Relaxed structures from a DFT study of these cases:
- the etch step (*Si)2(*SiH)SiCl + Cl2(g) → (*Si)2SiCl2 + *SiHCl (Cl2 breaking the Si-Si dimer bond) on Si(100)-(2×1), with one H on each dimer atom
- the etch step Cl2(g) → Cl (on a further Si) + Cl (on the site's own Si and its neighbour Si), with the surface's Si-Si (the named bond) parted (the first reaction of Cl2 near the Si-Si dimer bond of (*Si)2(*SiH)SiCl) on Si(100)-(2×1), with one H on each dimer atom

They can include metastable forms and reference structures, such as a clean host or a free molecule. Learned potentials proposed many of the starting structures, and made any amorphous part.

A slab (Cl3H23Si56), relaxed in r2SCAN+rVV10 with the first 32 atoms held:
82
Lattice="10.8715 0 0 0 10.8715 0 0 0 27.5" pbc="T T F"
H 0.806 0.806 6.005
H 6.239 0.804 6
H 1.912 1.912 6.005
H 7.35 1.914 6
H 3.524 3.524 6.005
H 8.957 3.522 6
H 4.63 4.63 6.005
H 10.068 4.632 6
H 0.804 6.239 6
H 6.242 6.242 6.005
H 7.348 7.348 6.005
H 1.914 7.35 6
H 3.522 8.957 6
H 8.959 8.959 6.005
H 4.632 10.068 6
H 10.066 10.066 6.005
Si 0 0 6.928
Si 5.436 0 6.928
Si 2.718 2.718 6.928
Si 8.154 2.718 6.928
Si 0 5.436 6.928
Si 5.436 5.436 6.928
Si 2.718 8.154 6.928
Si 8.154 8.154 6.928
Si 4.077 1.359 8.287
Si 9.513 1.359 8.287
Si 1.359 4.077 8.287
Si 6.795 4.077 8.287
Si 4.077 6.795 8.287
Si 9.513 6.795 8.287
Si 1.359 9.513 8.287
Si 6.795 9.513 8.287
Si 8.128 0.026 9.648
Si 0.004 2.735 9.644
Si 5.461 2.692 9.646
Si 8.159 5.421 9.635
Si 0.019 8.133 9.643
Si 5.42 8.15 9.643
Si 2.733 10.865 9.636
Si 2.692 5.462 9.65
Si 4.078 4.076 10.923
Si 9.51 9.513 10.921
Si 1.396 1.381 10.961
Si 9.525 4.093 11.026
Si 6.773 6.758 10.96
Si 4.062 9.501 11.027
Si 6.791 1.363 11.095
Si 1.35 6.802 11.088
Si 0.011 0.008 12.229
Si 8.143 8.143 12.231
Si 2.767 2.756 12.309
Si 5.401 5.386 12.308
Si 8.195 2.762 12.433
Si 5.392 10.83 12.433
Si 10.828 5.452 12.462
Si 2.701 8.195 12.461
Si 9.595 1.309 13.685
Si 1.362 4.015 13.714
Si 4.138 6.787 13.713
Si 9.421 6.89 13.747
Si 6.842 9.43 13.688
Si 1.263 9.602 13.746
Si 4.01 1.368 13.757
Si 6.785 4.143 13.758
H 6.866 1.287 14.508
Si 5.848 2.305 14.892
Si 10.298 8.726 14.941
Si 8.613 10.412 14.877
Si 2.192 0.507 14.984
Si 0.486 2.214 14.961
Si 2.733 5.418 14.986
Si 7.645 5.962 14.987
Si 5.937 7.665 14.963
Cl 1.566 6.588 16.226
H 0.09 2.603 16.346
Cl 3.838 4.308 16.334
H 5.544 8.062 16.344
H 8.243 10.786 16.273
H 2.556 0.128 16.378
H 8.023 5.599 16.383
H 10.547 8.473 16.384
Cl 6.011 2.149 16.953
